Relaxed point defects in Cs2NdLaSe4 (P2/m)

Each is one defect in a periodic cell, named by the atoms that it adds and removes. Nearby atoms may have rearranged, and its site needn't be the most stable one. Unless it was free, the lattice is the bulk crystal's, which may come from another functional.

One Se vacancy (Cs12La6Nd6Se23, charge +2), loosely relaxed in r2SCAN+rVV10:
47
Lattice="5.0841 0 8.333 10.1664 0 -8.3309 0 13.2052 0" pbc="T T T"
Nd 10.176 8.804 -8.277
Cs 8.931 2.201 -4.157
Cs 12.607 8.805 -4.227
Cs 8.855 6.617 -4.137
Cs 5.088 8.802 -4.13
Cs 8.857 10.991 -4.138
Se 6.492 2.201 -1.664
Se 13.953 6.701 -1.683
Se 13.953 10.906 -1.685
Se 10.166 0.005 -1.603
Se 10.168 4.394 -1.603
Se 6.365 6.581 -1.581
Se 2.496 8.804 -1.561
Se 10.119 8.804 -1.595
Se 6.368 11.022 -1.576
Se 2.474 0.063 -1.52
Se 14.089 2.201 -1.543
Se 2.475 4.337 -1.517
La 4.067 2.197 -0.158
Nd 15.113 4.635 -0.194
Nd 15.113 12.974 -0.195
La 11.465 2.2 0.023
Nd 7.673 4.437 0.029
La 3.822 6.594 0.012
La 11.381 6.639 0.033
Nd 7.585 8.8 -0.002
La 3.82 11.017 0.013
La 11.381 10.97 0.034
Nd 7.671 13.173 0.029
Se 5.088 0.054 1.619
Se 8.901 2.203 1.597
Se 5.086 4.347 1.615
Se 12.809 4.411 1.594
Se 1.207 6.527 1.591
Se 8.862 6.616 1.626
Se 5.083 8.806 1.629
Se 12.735 8.805 1.622
Se 8.859 10.993 1.622
Se 1.206 11.079 1.592
Se 12.81 13.198 1.596
Cs 6.408 2.199 4.165
Cs 2.566 4.43 4.195
Cs 10.175 4.436 4.159
Cs 6.391 6.615 4.16
Cs 6.39 10.994 4.161
Cs 2.564 13.183 4.192
Cs 10.174 13.173 4.16

One Se vacancy (Cs12La6Nd6Se23, charge +1, atomic moments summing to 0.2 μB), loosely relaxed in r2SCAN+rVV10:
47
Lattice="5.0841 0 8.333 10.1664 0 -8.3309 0 13.2052 0" pbc="T T T"
Nd 10.167 8.803 -8.308
Cs 8.933 2.202 -4.187
Cs 5.089 4.418 -4.169
Cs 8.875 6.611 -4.155
Cs 12.666 8.813 -4.188
Cs 8.872 10.995 -4.155
Cs 5.087 13.19 -4.169
Cs 5.087 8.803 -4.149
Se 2.499 0.022 -1.578
Se 10.149 0.002 -1.61
Se 6.403 2.2 -1.618
Se 14.044 2.201 -1.586
Se 2.499 4.378 -1.575
Se 10.15 4.398 -1.611
Se 6.374 6.593 -1.589
Se 13.998 6.619 -1.637
Se 2.503 8.802 -1.584
Se 10.127 8.805 -1.601
Se 6.375 11.012 -1.59
Se 14.002 10.99 -1.627
La 3.907 2.199 -0.067
Nd 15.191 4.504 -0.093
La 11.454 2.201 0.011
Nd 7.646 4.417 0.014
La 3.817 6.597 0.011
La 11.414 6.616 0.013
Nd 7.603 8.804 0.001
La 3.817 11.01 0.007
La 11.413 10.992 0.017
Nd 7.644 13.191 0.014
Se 5.1 0.03 1.615
Se 12.775 0 1.606
Se 8.887 2.202 1.598
Se 5.1 4.372 1.613
Se 12.774 4.405 1.604
Se 1.227 6.568 1.604
Se 8.869 6.609 1.61
Se 5.097 8.805 1.623
Se 12.732 8.804 1.612
Se 1.225 11.036 1.597
Se 8.868 11.001 1.61
Cs 2.542 0.013 4.157
Cs 6.386 2.2 4.167
Cs 2.543 4.386 4.158
Cs 6.372 6.605 4.165
Cs 6.374 11.002 4.165
Nd 5.026 13.109 8.241

One Cs vacancy (Cs11La6Nd6Se24, charge -1), relaxed in r2SCAN+rVV10:
47
Lattice="5.0841 0 8.333 10.1664 0 -8.3309 0 13.2052 0" pbc="T T T"
Cs 9.035 2.134 -4.171
Cs 8.919 6.606 -4.16
Cs 9.036 11.077 -4.171
Se 2.512 8.806 -1.654
Se 2.513 0.005 -1.637
Se 10.144 0.004 -1.558
Se 6.402 2.217 -1.631
Se 13.991 2.207 -1.569
Se 2.512 4.406 -1.641
Se 10.147 4.403 -1.606
Se 6.378 6.603 -1.606
Se 13.989 6.607 -1.616
Se 10.147 8.805 -1.605
Se 6.402 10.995 -1.625
Se 13.989 11.005 -1.569
Nd 7.626 0.007 -0.006
La 3.809 2.192 -0.014
La 11.449 2.195 0.005
Nd 0.002 4.384 -0.003
Nd 7.633 4.4 -0.004
La 3.795 6.612 -0.019
La 11.442 6.604 0.011
Nd 7.633 8.808 -0.005
La 3.801 11.015 -0.014
La 11.448 11.018 0.004
Se 5.109 0.001 1.549
Se 12.736 0.004 1.631
Se 1.265 2.206 1.555
Se 8.853 2.211 1.622
Se 5.11 4.413 1.586
Se 12.743 4.411 1.636
Se 1.26 6.606 1.612
Se 8.864 6.607 1.614
Se 5.114 8.805 1.589
Se 12.747 8.802 1.63
Se 1.263 11.009 1.562
Se 8.849 11.001 1.618
Cs 10.171 0.005 4.16
Cs 6.218 2.137 4.156
Cs 2.541 4.279 4.164
Cs 10.17 4.396 4.158
Cs 6.342 6.607 4.15
Cs 10.165 8.815 4.163
Cs 2.54 8.936 4.16
Cs 6.22 11.078 4.163
Nd 5.082 0.002 8.327
Nd 5.091 8.831 8.323

One La vacancy (Cs12La5Nd6Se24, charge -3), relaxed in r2SCAN+rVV10:
47
Lattice="5.0841 0 8.333 10.1664 0 -8.3309 0 13.2052 0" pbc="T T T"
Cs 8.894 2.201 -4.166
Cs 8.893 6.55 -4.169
Cs 8.896 11.055 -4.167
Cs 5.005 0.069 -4.063
Cs 5.006 4.332 -4.067
Cs 5.062 8.805 -4.14
Se 2.375 4.566 -1.727
Se 2.374 13.035 -1.735
Se 6.536 2.2 -1.638
Se 13.971 2.199 -1.629
Se 10.183 4.417 -1.618
Se 6.399 6.593 -1.631
Se 13.967 6.635 -1.607
Se 10.124 8.801 -1.642
Se 6.399 11.008 -1.632
Se 13.965 10.97 -1.607
Se 10.182 13.188 -1.616
Se 2.549 8.802 -1.526
Nd 0.081 0.052 -0.027
Nd 7.546 0.06 0.019
La 11.433 2.202 0
Nd 0.076 4.344 -0.025
Nd 7.548 4.34 0.02
La 3.807 6.466 -0.006
La 11.436 6.592 -0.003
Nd 0.018 8.803 -0.016
Nd 7.608 8.802 0.009
La 11.437 11.013 -0.003
La 3.808 11.14 -0.003
Se 5.076 8.803 1.515
Se 1.082 2.2 1.63
Se 8.901 2.199 1.634
Se 12.691 4.417 1.612
Se 1.222 6.598 1.629
Se 8.906 6.634 1.601
Se 12.751 8.804 1.635
Se 1.223 11.008 1.632
Se 8.905 10.974 1.6
Se 12.693 13.19 1.609
Se 5.248 4.573 1.724
Se 5.247 13.035 1.72
Cs 2.615 0.066 4.06
Cs 2.612 4.333 4.06
Cs 2.556 8.803 4.132
Cs 6.351 2.199 4.163
Cs 6.355 6.785 4.163
Cs 6.351 10.819 4.165

One La vacancy (Cs12La5Nd6Se24, charge -2, atomic moments summing to 0.6 μB), relaxed in r2SCAN+rVV10:
47
Lattice="5.0841 0 8.333 10.1664 0 -8.3309 0 13.2052 0" pbc="T T T"
Cs 8.894 2.2 -4.168
Cs 8.892 6.565 -4.167
Cs 8.896 11.041 -4.171
Cs 5.007 0.041 -4.088
Cs 5.004 4.359 -4.087
Cs 5.079 8.801 -4.136
Se 2.376 4.543 -1.707
Se 2.378 13.066 -1.715
Se 6.537 2.198 -1.641
Se 13.975 2.202 -1.627
Se 10.163 4.41 -1.613
Se 6.396 6.59 -1.619
Se 13.964 6.638 -1.615
Se 10.124 8.801 -1.631
Se 6.4 11.01 -1.625
Se 13.967 10.967 -1.617
Se 10.166 13.193 -1.614
Se 2.549 8.799 -1.537
Nd 7.58 0.01 0.047
La 11.436 2.2 -0.003
La 3.812 6.484 0.005
La 11.435 6.598 -0.002
Nd 0.014 8.802 -0.01
Nd 7.609 8.802 0.003
La 11.437 11.006 -0.004
La 3.809 11.121 -0.011
Nd 7.577 4.387 0.053
Se 5.074 8.806 1.53
Se 1.082 2.203 1.634
Se 8.898 2.198 1.624
Se 12.706 4.412 1.61
Se 1.223 6.595 1.62
Se 8.906 6.638 1.613
Se 12.749 8.804 1.626
Se 1.224 11.015 1.612
Se 8.907 10.968 1.61
Se 12.709 13.195 1.606
Se 5.243 4.539 1.709
Se 5.247 13.061 1.701
Cs 2.618 0.04 4.08
Cs 2.614 4.359 4.085
Cs 2.543 8.803 4.13
Cs 6.353 2.2 4.163
Cs 6.351 6.759 4.162
Cs 6.355 10.845 4.165
Nd 5.13 0.013 8.274
Nd 5.126 4.391 8.28

One Nd vacancy (Cs12La6Nd5Se24, charge -3), relaxed in r2SCAN+rVV10:
47
Lattice="5.0841 0 8.333 10.1664 0 -8.3309 0 13.2052 0" pbc="T T T"
Cs 8.964 2.136 -4.263
Cs 8.966 11.067 -4.262
Cs 8.929 6.601 -4.193
Se 2.724 0 -1.675
Se 13.862 2.415 -1.732
Se 2.534 4.403 -1.654
Se 2.535 8.799 -1.655
Se 13.862 10.785 -1.736
Se 10.111 -0.001 -1.638
Se 6.411 2.215 -1.608
Se 10.111 4.424 -1.612
Se 6.365 6.6 -1.631
Se 10.111 8.779 -1.613
Se 6.413 10.988 -1.606
Se 14.026 6.602 -1.523
Nd 7.627 0.001 -0.004
La 3.73 2.156 0.016
La 11.517 2.152 -0.025
Nd 7.626 4.385 -0.004
La 3.79 6.601 0.002
La 11.455 6.602 -0.011
Nd 7.627 8.817 -0.004
La 3.731 11.05 0.015
La 11.517 11.052 -0.026
Se 1.22 6.602 1.516
Se 5.139 -0.001 1.625
Se 8.84 2.217 1.602
Se 5.141 4.427 1.603
Se 12.717 4.405 1.643
Se 8.884 6.603 1.625
Se 5.14 8.78 1.601
Se 12.719 8.803 1.64
Se 8.837 10.989 1.599
Se 12.531 -0.001 1.664
Se 1.388 2.416 1.729
Se 1.386 10.792 1.721
Cs 2.541 0.002 4.16
Cs 10.169 0 4.161
Cs 10.166 4.348 4.162
Cs 2.541 4.6 4.16
Cs 6.321 6.604 4.185
Cs 2.539 8.604 4.161
Cs 10.168 8.855 4.161
Cs 6.285 2.137 4.252
Cs 6.289 11.067 4.253
Nd 5.085 4.291 8.326
Nd 5.088 8.911 8.328

One Nd vacancy (Cs12La6Nd5Se24, charge -2, atomic moments summing to 0.6 μB), loosely relaxed in r2SCAN+rVV10:
47
Lattice="5.0841 0 8.333 10.1664 0 -8.3309 0 13.2052 0" pbc="T T T"
Nd 10.171 4.325 -8.313
Cs 5.086 -0.001 -4.169
Cs 8.955 2.162 -4.233
Cs 8.909 6.604 -4.188
Cs 8.957 11.041 -4.234
Se 13.879 2.397 -1.709
Se 13.88 10.81 -1.73
Se 2.704 13.199 -1.684
Se 10.118 0.003 -1.618
Se 6.399 2.211 -1.604
Se 2.525 4.4 -1.632
Se 10.109 4.422 -1.618
Se 6.372 6.602 -1.639
Se 2.53 8.8 -1.645
Se 10.11 8.777 -1.621
Se 6.411 10.989 -1.611
Se 14.021 6.588 -1.549
Nd 7.616 -0.001 -0.004
La 3.757 2.18 0.035
La 11.487 2.191 -0.023
Nd 7.62 4.398 -0.006
La 3.814 6.604 -0.006
La 11.443 6.601 -0.004
Nd 7.625 8.806 -0.005
La 3.773 11.021 0.015
La 11.502 11.016 -0.044
Se 1.23 6.617 1.535
Se 8.846 2.213 1.592
Se 5.137 4.424 1.615
Se 12.718 4.409 1.641
Se 8.882 6.602 1.623
Se 5.139 8.785 1.613
Se 12.722 8.8 1.629
Se 8.857 10.995 1.585
Se 5.126 13.201 1.625
Se 12.544 0.005 1.669
Se 1.373 2.397 1.715
Se 1.375 10.805 1.695
Cs 2.547 -0.001 4.156
Cs 6.287 2.162 4.225
Cs 10.165 4.365 4.168
Cs 2.538 4.575 4.155
Cs 6.34 6.601 4.179
Cs 2.546 8.629 4.164
Cs 10.172 8.839 4.16
Cs 6.29 11.043 4.223
Nd 5.071 8.88 8.305

One interstitial Se atom (Cs12La6Nd6Se25, charge -2), relaxed in r2SCAN+rVV10:
49
Lattice="5.0841 0 8.333 10.1664 0 -8.3309 0 13.2052 0" pbc="T T T"
Se 11.141 6.182 -6.665
Se 11.15 11.413 -6.656
Cs 8.963 2.2 -4.236
Cs 8.849 6.604 -4.172
Cs 8.846 10.995 -4.171
Cs 12.892 8.82 -3.694
Se 2.483 8.8 -1.858
Se 6.4 2.197 -1.675
Se 13.875 2.191 -1.711
Se 10.12 4.419 -1.652
Se 10.119 13.179 -1.65
Se 2.532 0.007 -1.639
Se 2.535 4.383 -1.641
Se 6.347 6.599 -1.628
Se 14.048 6.551 -1.558
Se 10.236 8.799 -1.619
Se 6.345 10.996 -1.625
Se 14.053 11.056 -1.539
Nd 7.683 8.801 -0.106
La 3.82 2.195 -0.041
La 11.396 2.198 -0.043
Nd 7.607 4.412 -0.04
La 11.478 6.576 0.009
La 11.476 11.023 0.014
Nd 7.605 13.187 -0.04
La 3.746 6.688 0.078
Nd 0.128 8.794 0.136
La 3.745 10.909 0.084
Se 1.297 2.206 1.548
Se 8.921 6.545 1.549
Se 5.11 0.001 1.578
Se 12.668 0.062 1.597
Se 8.828 2.197 1.579
Se 12.667 4.335 1.593
Se 5.11 4.394 1.575
Se 2.547 8.793 1.561
Se 12.736 8.8 1.622
Se 8.918 11.057 1.553
Se 5.598 8.802 1.678
Cs 10.15 0.004 4.148
Cs 6.329 2.194 4.135
Cs 2.56 4.425 4.136
Cs 10.155 4.394 4.147
Cs 6.368 6.514 4.141
Cs 10.124 8.8 4.108
Cs 6.366 11.085 4.143
Cs 2.556 13.184 4.13
Nd 5.064 4.313 8.236
Nd 5.071 0.084 8.251

One interstitial Se atom (Cs12La6Nd6Se25, charge -1, atomic moments summing to 0.6 μB), relaxed in r2SCAN+rVV10:
49
Lattice="5.0841 0 8.333 10.1664 0 -8.3309 0 13.2052 0" pbc="T T T"
Se 11.145 11.277 -6.721
Cs 8.941 2.19 -4.195
Cs 8.867 6.59 -4.171
Cs 8.865 10.995 -4.167
Cs 12.774 8.718 -3.63
Se 2.474 8.802 -1.831
Se 2.492 0.04 -1.681
Se 6.384 2.201 -1.661
Se 13.905 2.196 -1.701
Se 6.338 6.605 -1.654
Se 6.375 11.003 -1.671
Se 2.51 4.39 -1.623
Se 10.125 4.427 -1.631
Se 10.188 8.789 -1.593
Se 14.035 11.013 -1.551
Se 10.135 13.172 -1.631
Se 14.06 6.545 -1.516
Nd 7.688 8.795 -0.131
La 3.797 11.025 -0.072
La 3.808 2.21 -0.041
La 11.402 2.201 -0.041
Nd 7.595 4.422 -0.044
La 11.474 6.573 0.045
La 3.758 6.677 0.04
La 11.47 11.011 0.038
Nd 7.613 13.196 -0.046
Nd 0.153 8.797 0.13
Se 5.102 0.006 1.561
Se 12.685 0.053 1.598
Se 1.275 2.179 1.582
Se 8.824 2.204 1.563
Se 12.689 4.337 1.62
Se 5.088 4.405 1.569
Se 1.067 6.33 1.638
Se 8.891 6.566 1.559
Se 5.541 8.708 1.649
Se 12.76 8.795 1.626
Se 2.866 8.998 1.637
Se 8.877 11.03 1.556
Cs 10.139 0.011 4.13
Cs 6.308 2.215 4.122
Cs 2.546 4.417 4.145
Cs 10.135 4.395 4.143
Cs 10.133 8.798 4.097
Cs 6.298 11.058 4.124
Cs 2.545 13.127 4.12
Cs 6.345 6.484 4.173
Nd 5.049 0.071 8.243
Nd 5.065 4.32 8.296

One interstitial Cs atom (Cs13La6Nd6Se24, charge +1), relaxed in r2SCAN+rVV10:
49
Lattice="5.0841 0 8.333 10.1664 0 -8.3309 0 13.2052 0" pbc="T T T"
Cs 10.224 8.801 -4.74
Cs 8.935 2.201 -4.2
Cs 8.494 6.008 -4.067
Cs 8.497 11.594 -4.065
Se 2.497 8.802 -1.669
Se 2.515 0.017 -1.617
Se 10.131 0.004 -1.606
Se 6.399 2.199 -1.639
Se 13.993 2.198 -1.641
Se 2.518 4.38 -1.617
Se 10.13 4.393 -1.604
Se 6.34 6.598 -1.578
Se 14.032 6.553 -1.603
Se 6.34 11.005 -1.578
Se 14.032 11.051 -1.596
Se 10.155 8.801 -1.532
La 11.416 2.2 -0.051
Nd 7.605 0.012 0.018
La 3.823 2.198 -0.012
Nd 7.605 4.388 0.019
La 3.806 6.598 -0.021
La 11.442 6.581 -0.011
Nd 7.642 8.802 -0.012
La 3.806 11.009 -0.021
La 11.441 11.023 -0.009
Se 12.705 0.064 1.534
Se 12.706 4.336 1.533
Se 5.173 8.804 1.533
Se 1.258 2.202 1.6
Se 8.852 2.2 1.59
Se 5.097 4.409 1.602
Se 1.257 6.545 1.561
Se 8.89 6.59 1.587
Se 12.709 8.803 1.582
Se 8.889 11.017 1.587
Se 1.257 11.059 1.561
Se 5.098 13.196 1.603
Cs 10.079 4.347 4.15
Cs 6.446 6.522 4.135
Cs 10.182 8.802 4.149
Cs 6.449 11.084 4.135
Cs 10.076 0.054 4.153
Cs 6.31 2.198 4.16
Cs 2.54 4.403 4.156
Cs 2.543 13.2 4.152
Cs 3.333 8.807 4.279
Nd 5.099 8.8 8.22
Nd 5.089 0.048 8.309
Nd 5.087 4.351 8.305

One interstitial La atom (Cs12La7Nd6Se24, charge +3), loosely relaxed in r2SCAN+rVV10:
49
Lattice="5.0841 0 8.333 10.1664 0 -8.3309 0 13.2052 0" pbc="T T T"
Nd 10.142 0.082 -8.312
Nd 10.143 4.322 -8.31
La 10.122 8.802 -5.058
Cs 8.873 2.202 -4.182
Cs 12.715 4.364 -4.144
Cs 8.506 6 -3.994
Cs 8.509 11.607 -3.997
Se 10.181 8.799 -2.055
Se 10.139 0.04 -1.578
Se 6.383 2.2 -1.601
Se 13.996 2.2 -1.554
Se 10.136 4.364 -1.575
Se 14.063 6.537 -1.609
Se 6.308 6.58 -1.569
Se 2.578 8.803 -1.642
Se 6.31 11.023 -1.572
Se 14.062 11.068 -1.612
Se 2.486 4.425 -1.507
Se 2.483 13.178 -1.512
La 11.446 6.537 -0.09
Nd 7.619 8.802 -0.09
La 11.443 11.069 -0.094
Nd 7.594 0.023 0.047
La 3.819 2.196 0.034
La 11.396 2.203 0.038
Nd 7.593 4.379 0.05
La 3.855 6.597 0.033
La 3.856 11.012 0.03
Se 12.678 4.417 1.546
Se 8.957 6.663 1.492
Se 5.238 8.806 1.55
Se 8.956 10.946 1.489
Se 12.676 13.191 1.541
Se 1.229 2.201 1.647
Se 8.831 2.201 1.632
Se 5.095 4.415 1.65
Se 12.852 8.808 1.651
Se 5.099 13.191 1.65
Se 1.166 6.721 1.753
Se 1.169 10.881 1.752
Cs 6.528 6.53 4.125
Cs 10.187 8.805 4.137
Cs 6.531 11.075 4.123
Cs 2.555 0.042 4.183
Cs 10.038 0.025 4.177
Cs 6.321 2.199 4.22
Cs 10.041 4.377 4.176
Cs 3.264 8.801 4.245
Nd 5.137 8.805 7.996

One interstitial La atom (Cs12La7Nd6Se24, charge +2, atomic moments summing to 0.6 μB), loosely relaxed in r2SCAN+rVV10:
49
Lattice="5.0841 0 8.333 10.1664 0 -8.3309 0 13.2052 0" pbc="T T T"
Nd 10.149 0.053 -8.306
Nd 10.15 4.345 -8.31
La 10.126 8.798 -5.215
Cs 8.869 2.199 -4.185
Cs 12.717 0.045 -4.146
Cs 12.716 4.351 -4.141
Cs 8.531 6.038 -3.998
Cs 8.534 11.563 -4.004
Se 10.174 8.799 -2.049
Se 10.129 0.046 -1.588
Se 6.378 2.202 -1.598
Se 13.996 2.198 -1.553
Se 10.13 4.359 -1.584
Se 14.04 6.516 -1.62
Se 6.316 6.579 -1.568
Se 2.615 8.802 -1.625
Se 6.321 11.025 -1.572
Se 14.039 11.094 -1.622
Se 2.501 4.413 -1.523
Se 2.496 13.193 -1.525
La 11.446 6.557 -0.108
Nd 7.631 8.803 -0.083
La 11.439 11.047 -0.115
Nd 7.597 0.021 0.049
La 3.813 2.199 0.045
La 11.408 2.202 0.027
La 3.841 6.601 0.041
La 3.847 11.009 0.03
Nd 7.599 4.383 0.053
Se 8.945 6.656 1.505
Se 8.942 10.955 1.5
Se 12.671 13.188 1.548
Se 1.227 2.203 1.645
Se 8.838 2.201 1.634
Se 12.676 4.417 1.552
Se 5.235 8.807 1.563
Se 12.75 8.81 1.639
Se 5.111 4.411 1.656
Se 1.216 6.621 1.738
Se 1.219 10.98 1.735
Se 5.113 13.196 1.657
Cs 10.191 8.804 4.125
Cs 10.04 0.018 4.177
Cs 6.326 2.198 4.229
Cs 10.04 4.384 4.175
Cs 6.506 6.558 4.156
Cs 6.511 11.051 4.154
Cs 3.229 8.807 4.293
Nd 5.133 8.808 8.094

One interstitial Nd atom (Cs12La6Nd7Se24, charge +3), relaxed in r2SCAN+rVV10:
49
Lattice="5.0841 0 8.333 10.1664 0 -8.3309 0 13.2052 0" pbc="T T T"
Nd 10.142 0.081 -8.303
Nd 10.144 4.323 -8.302
Nd 10.12 8.802 -5.098
Cs 8.86 2.2 -4.178
Cs 12.717 0.037 -4.139
Cs 12.71 4.367 -4.138
Cs 8.515 6.016 -3.998
Cs 8.519 11.592 -4.001
Se 10.182 8.799 -2.12
Se 10.138 0.043 -1.582
Se 6.376 2.2 -1.596
Se 10.136 4.361 -1.578
Se 14.065 6.539 -1.602
Se 6.304 6.575 -1.565
Se 2.585 8.803 -1.633
Se 6.306 11.029 -1.567
Se 14.065 11.066 -1.606
Se 13.999 2.201 -1.545
Se 2.484 4.428 -1.501
Se 2.482 13.175 -1.505
La 11.441 6.533 -0.101
Nd 7.618 8.802 -0.104
La 11.438 11.073 -0.108
Nd 7.598 0.026 0.049
La 3.816 2.197 0.041
La 11.393 2.202 0.042
La 3.854 6.595 0.042
La 3.855 11.013 0.04
Nd 7.598 4.377 0.052
Se 12.675 4.424 1.542
Se 8.958 6.674 1.485
Se 5.245 8.805 1.546
Se 8.958 10.935 1.48
Se 12.672 13.182 1.538
Se 8.83 2.201 1.638
Se 1.225 2.202 1.658
Se 5.099 4.416 1.655
Se 12.867 8.808 1.659
Se 5.102 13.19 1.655
Se 1.16 6.738 1.775
Se 1.163 10.866 1.775
Cs 6.536 6.531 4.125
Cs 10.191 8.805 4.133
Cs 6.538 11.074 4.123
Cs 10.034 0.025 4.177
Cs 6.326 2.199 4.228
Cs 10.036 4.376 4.177
Cs 3.252 8.801 4.241
Nd 5.143 8.806 7.998

One interstitial Nd atom (Cs12La6Nd7Se24, charge +2, atomic moments summing to 0.6 μB), loosely relaxed in r2SCAN+rVV10:
49
Lattice="5.0841 0 8.333 10.1664 0 -8.3309 0 13.2052 0" pbc="T T T"
Nd 10.144 0.052 -8.301
Nd 10.144 4.347 -8.301
Nd 10.123 8.8 -5.241
Cs 8.861 2.203 -4.182
Cs 12.718 0.036 -4.142
Cs 12.713 4.361 -4.137
Cs 8.541 6.058 -4.006
Cs 8.548 11.551 -4.009
Se 10.181 8.799 -2.094
Se 10.126 0.047 -1.582
Se 6.372 2.202 -1.599
Se 10.125 4.358 -1.581
Se 14.05 6.521 -1.618
Se 6.311 6.575 -1.571
Se 2.618 8.804 -1.624
Se 6.314 11.028 -1.573
Se 14.049 11.087 -1.621
Se 13.999 2.2 -1.546
Se 2.496 4.412 -1.51
Se 2.492 13.19 -1.514
La 11.449 6.556 -0.12
Nd 7.628 8.802 -0.099
La 11.449 11.05 -0.121
Nd 7.591 0.022 0.05
La 11.406 2.202 0.031
La 3.84 6.603 0.045
La 3.843 11.007 0.043
La 3.816 2.195 0.053
Nd 7.592 4.382 0.052
Se 8.949 6.659 1.49
Se 8.946 10.949 1.485
Se 8.839 2.201 1.634
Se 12.67 4.423 1.553
Se 5.244 8.805 1.559
Se 12.777 8.809 1.65
Se 12.667 13.186 1.551
Se 1.225 2.202 1.651
Se 5.107 4.412 1.663
Se 5.111 13.193 1.666
Se 1.206 6.645 1.756
Se 1.208 10.958 1.759
Cs 10.194 8.804 4.129
Cs 10.042 0.016 4.18
Cs 6.322 2.198 4.235
Cs 10.044 4.384 4.178
Cs 6.507 6.562 4.157
Cs 6.51 11.047 4.156
Cs 3.222 8.805 4.281
Nd 5.14 8.804 8.096

Se in place of one Cs atom (Cs11La6Nd6Se25, charge +1), relaxed in r2SCAN+rVV10:
48
Lattice="5.0841 0 8.333 10.1664 0 -8.3309 0 13.2052 0" pbc="T T T"
Nd 10.146 8.797 -8.276
Se 7.798 2.21 -5.294
Cs 12.58 0.072 -4.168
Cs 12.583 4.323 -4.169
Cs 5.125 0.017 -4.14
Cs 5.122 4.379 -4.14
Cs 8.907 6.53 -4.121
Cs 5.037 8.799 -4.1
Cs 12.719 8.796 -4.128
Cs 8.908 11.049 -4.117
Se 2.609 4.401 -1.661
Se 2.612 13.197 -1.656
Se 6.447 2.194 -1.612
Se 13.998 2.192 -1.593
Se 10.141 4.45 -1.555
Se 6.389 6.615 -1.571
Se 2.463 8.8 -1.57
Se 10.127 8.795 -1.568
Se 6.389 10.981 -1.569
Se 10.143 13.145 -1.552
Se 13.939 6.543 -1.503
Se 13.938 11.054 -1.494
Nd 0.182 0.032 -0.11
La 11.325 2.197 -0.123
Nd 0.177 4.363 -0.113
La 3.908 2.201 -0.004
Nd 7.605 4.395 0.016
La 3.819 6.611 0.025
La 11.36 6.652 0.029
La 11.351 10.941 0.022
La 3.82 10.986 0.025
Nd 7.606 13.203 0.017
Nd 7.571 8.798 0.07
Se 1.3 2.2 1.513
Se 8.895 2.196 1.594
Se 5.107 4.412 1.64
Se 1.234 6.578 1.61
Se 1.234 11.018 1.606
Se 5.107 13.19 1.636
Se 12.959 0.222 1.716
Se 12.935 4.189 1.679
Se 8.867 6.594 1.659
Se 5.095 8.8 1.658
Se 12.696 8.801 1.687
Se 8.866 11.005 1.66
Cs 6.36 2.197 4.148
Cs 6.301 6.595 4.21
Cs 6.301 11.003 4.211

Se in place of one Cs atom (Cs11La6Nd6Se25, charge +3), loosely relaxed in r2SCAN+rVV10:
48
Lattice="5.0841 0 8.333 10.1664 0 -8.3309 0 13.2052 0" pbc="T T T"
Cs 5.101 13.2 -4.175
Cs 8.928 2.169 -4.086
Cs 12.633 4.344 -4.129
Cs 5.086 4.402 -4.143
Cs 8.89 6.595 -4.072
Cs 5.079 8.798 -4.137
Cs 12.639 8.84 -4.126
Cs 8.921 11.014 -4.083
Se 6.415 2.147 -1.576
Se 14.006 2.272 -1.563
Se 2.429 4.431 -1.578
Se 13.908 6.58 -1.632
Se 2.425 8.779 -1.578
Se 6.41 11.05 -1.571
Se 2.495 13.199 -1.563
Se 10.258 13.197 -1.589
Se 10.13 4.395 -1.519
Se 6.341 6.598 -1.542
Se 10.135 8.791 -1.513
Se 14.01 10.916 -1.549
La 3.867 2.305 -0.218
La 3.867 10.897 -0.206
Nd 15.076 13.201 -0.234
Nd 15.132 4.545 -0.064
Nd 15.121 8.628 -0.083
Nd 7.88 13.2 -0.105
Nd 7.607 4.403 0.044
La 3.803 6.609 0.049
Nd 7.606 8.792 0.045
La 11.449 2.226 0.082
La 11.33 6.588 0.12
La 11.449 10.969 0.087
Se 8.822 2.159 1.635
Se 5.03 4.332 1.598
Se 1.186 6.6 1.615
Se 5.036 8.872 1.608
Se 8.821 11.038 1.637
Se 12.82 13.202 1.617
Se 12.8 4.392 1.681
Se 8.805 6.598 1.672
Se 12.797 8.792 1.672
Se 4.728 0.011 1.789
Se 1.397 1.862 1.761
Se 1.43 11.376 1.816
Se 2.547 0.031 2.752
Cs 6.291 6.603 4.139
Cs 6.311 2.22 4.207
Cs 6.305 10.988 4.207

Se in place of one Cs atom (Cs11La6Nd6Se25, charge -1), relaxed in r2SCAN+rVV10:
48
Lattice="5.0841 0 8.333 10.1664 0 -8.3309 0 13.2052 0" pbc="T T T"
Nd 10.146 0.05 -8.283
Se 11.111 10.905 -6.648
Cs 9.008 2.146 -4.119
Cs 12.678 4.297 -4.142
Cs 5.076 4.395 -4.129
Cs 8.928 6.627 -4.135
Cs 5.05 8.815 -4.133
Cs 8.894 11.085 -4.053
Se 2.482 0.003 -1.593
Se 6.349 2.199 -1.585
Se 2.513 4.402 -1.588
Se 10.11 4.414 -1.566
Se 6.371 6.603 -1.591
Se 13.93 6.608 -1.638
Se 2.465 8.804 -1.607
Se 10.123 8.82 -1.563
Se 6.376 11.021 -1.568
Se 10.174 0.007 -1.541
Se 13.968 2.222 -1.526
Se 13.987 11.031 -1.503
Nd 7.686 0.014 -0.006
La 11.428 2.211 0.043
Nd 7.592 4.387 0.026
Nd 15.219 4.431 0.013
La 3.79 6.607 0.011
La 11.407 6.612 0.038
Nd 7.604 8.808 0.033
Nd 15.178 8.759 -0.04
La 3.796 11.002 0.027
La 3.752 2.175 0.079
La 11.452 11.02 0.052
Se 1.171 2.315 1.589
Se 5.078 4.411 1.626
Se 1.243 6.635 1.625
Se 8.841 6.601 1.634
Se 5.099 8.779 1.616
Se 8.849 10.996 1.648
Se 12.71 0.034 1.68
Se 5.33 0.161 1.67
Se 8.855 2.235 1.655
Se 12.719 4.431 1.662
Se 12.705 8.784 1.667
Se 2.961 12.321 2.38
Cs 10.103 0.015 4.203
Cs 6.244 2.233 4.25
Cs 6.312 6.602 4.173
Cs 2.557 9.026 4.178
Cs 6.134 11.075 4.18
